Relaxed crystal structures

TmMg (Pm-3m), relaxed in r2SCAN:
{"group": "Pm-3m", "cell": {"a": 3.746}, "sites": [["Tm", "1a", 0, 0, 0], ["Mg", "1b", 0.5, 0.5, 0.5]]}

MgCuSb (F-43m), relaxed in r2SCAN:
{"group": "F-43m", "cell": {"a": 6.182}, "sites": [["Mg", "4b", 0.5, 0.5, 0.5], ["Cu", "4c", 0.25, 0.25, 0.25], ["Sb", "4a", 0, 0, 0]]}

MgHg2 (I4/mmm), relaxed in r2SCAN:
{"group": "I4/mmm", "cell": {"a": 3.867, "c": 8.704}, "sites": [["Mg", "2a", 0, 0, 0], ["Hg", "4e", 0, 0, 0.3331]]}

MgHg2 (I4/mmm), relaxed in PBEsol:
{"group": "I4/mmm", "cell": {"a": 3.809, "c": 8.733}, "sites": [["Mg", "2a", 0, 0, 0], ["Hg", "4e", 0, 0, 0.3332]]}

Mg2CuAs2 (P3m1), relaxed in r2SCAN:
{"group": "P3m1", "cell": {"a": 4.035, "c": 6.756}, "sites": [["Mg", "1a", 0, 0, 0], ["Mg", "1b", "1/3", "2/3", 0.6293], ["Cu", "1c", "2/3", "1/3", 0.3807], ["As", "1b", "1/3", "2/3", 0.2474], ["As", "1c", "2/3", "1/3", 0.7776]]}

Mg3CuZn2As4 (Pm), relaxed in r2SCAN:
{"group": "Pm", "cell": {"a": 7.021, "b": 4.03, "c": 6.708, "beta": 89.8}, "sites": [["Mg", "1a", 0, 0, 0], ["Mg", "1b", 0.4935, 0.5, 0.0091], ["Mg", "1a", 0.3296, 0, 0.6319], ["Cu", "1b", 0.1628, 0.5, 0.3896], ["Zn", "1b", 0.8364, 0.5, 0.6217], ["Zn", "1a", 0.6625, 0, 0.3722], ["As", "1a", 0.324, 0, 0.2462], ["As", "1b", 0.8371, 0.5, 0.2437], ["As", "1a", 0.6732, 0, 0.7647], ["As", "1b", 0.1561, 0.5, 0.7743]]}

Mg4Cu3Sb4 (P-43m), relaxed in r2SCAN:
{"group": "P-43m", "cell": {"a": 6.124}, "sites": [["Cu", "3c", 0, 0.5, 0.5], ["Sb", "4e", 0.255, 0.255, 0.255], ["Mg", "4e", 0.7731, 0.7731, 0.7731]]}

Mg3Cu2Sb3 (Imm2), relaxed in r2SCAN:
{"group": "Imm2", "cell": {"a": 4.308, "b": 12.92, "c": 6.139}, "sites": [["Cu", "4d", 0, 0.3328, 0], ["Sb", "2b", 0, 0.5, 0.7561], ["Sb", "4d", 0, 0.1677, 0.7453], ["Mg", "2b", 0, 0.5, 0.2826], ["Mg", "4d", 0, 0.1527, 0.2272]]}

Mg2CuSb2 (I-42d), relaxed in r2SCAN:
{"group": "I-42d", "cell": {"a": 6.095, "c": 12.049}, "sites": [["Cu", "4a", 0, 0, 0], ["Sb", "8d", 0.2448, 0.25, 0.125], ["Mg", "8d", 0.7167, 0.25, 0.125]]}

Mg5Cu3Sb5 (Imm2), relaxed in r2SCAN:
{"group": "Imm2", "cell": {"a": 4.336, "b": 21.379, "c": 6.096}, "sites": [["Cu", "2a", 0, 0, 0], ["Cu", "4d", 0, 0.3977, -0.0059], ["Sb", "2b", 0, 0.5, 0.7445], ["Sb", "4d", 0, 0.1003, 0.7402], ["Sb", "4d", 0, 0.2976, 0.7509], ["Mg", "2b", 0, 0.5, 0.2411], ["Mg", "4d", 0, 0.1126, 0.2191], ["Mg", "4d", 0, 0.2932, 0.2693]]}

Mg2Cu3Si (P63/mmc), relaxed in r2SCAN:
{"group": "P6_3/mmc", "cell": {"a": 4.964, "c": 7.831}, "sites": [["Mg", "4f", "1/3", "2/3", 0.0608], ["Si", "2a", 0, 0, 0], ["Cu", "6h", 0.8317, 0.6634, 0.25]]}

Mg5Cu3Sb5 (P3m1), relaxed in r2SCAN:
{"group": "P3m1", "cell": {"a": 4.327, "c": 17.733}, "sites": [["Sb", "1a", 0, 0, 0], ["Sb", "1b", "1/3", "2/3", 0.1939], ["Sb", "1a", 0, 0, 0.4135], ["Sb", "1b", "1/3", "2/3", 0.5997], ["Sb", "1c", "2/3", "1/3", 0.7986], ["Mg", "1c", "2/3", "1/3", 0.1076], ["Mg", "1b", "1/3", "2/3", 0.3479], ["Mg", "1c", "2/3", "1/3", 0.5061], ["Mg", "1a", 0, 0, 0.6819], ["Mg", "1b", "1/3", "2/3", 0.8983], ["Cu", "1a", 0, 0, 0.2595], ["Cu", "1b", "1/3", "2/3", 0.7471], ["Cu", "1c", "2/3", "1/3", 0.9504]]}

Mg5Cu3Sb5 (I-4m2), relaxed in r2SCAN:
{"group": "I-4m2", "cell": {"a": 4.284, "c": 30.929}, "sites": [["Cu", "2a", 0, 0, 0], ["Cu", "4e", 0, 0, 0.3982], ["Sb", "4f", 0, 0.5, 0.05], ["Sb", "2c", 0, 0.5, 0.25], ["Sb", "4f", 0, 0.5, 0.6498], ["Mg", "4f", 0, 0.5, 0.1588], ["Mg", "4f", 0, 0.5, 0.5518], ["Mg", "2d", 0, 0.5, 0.75]]}
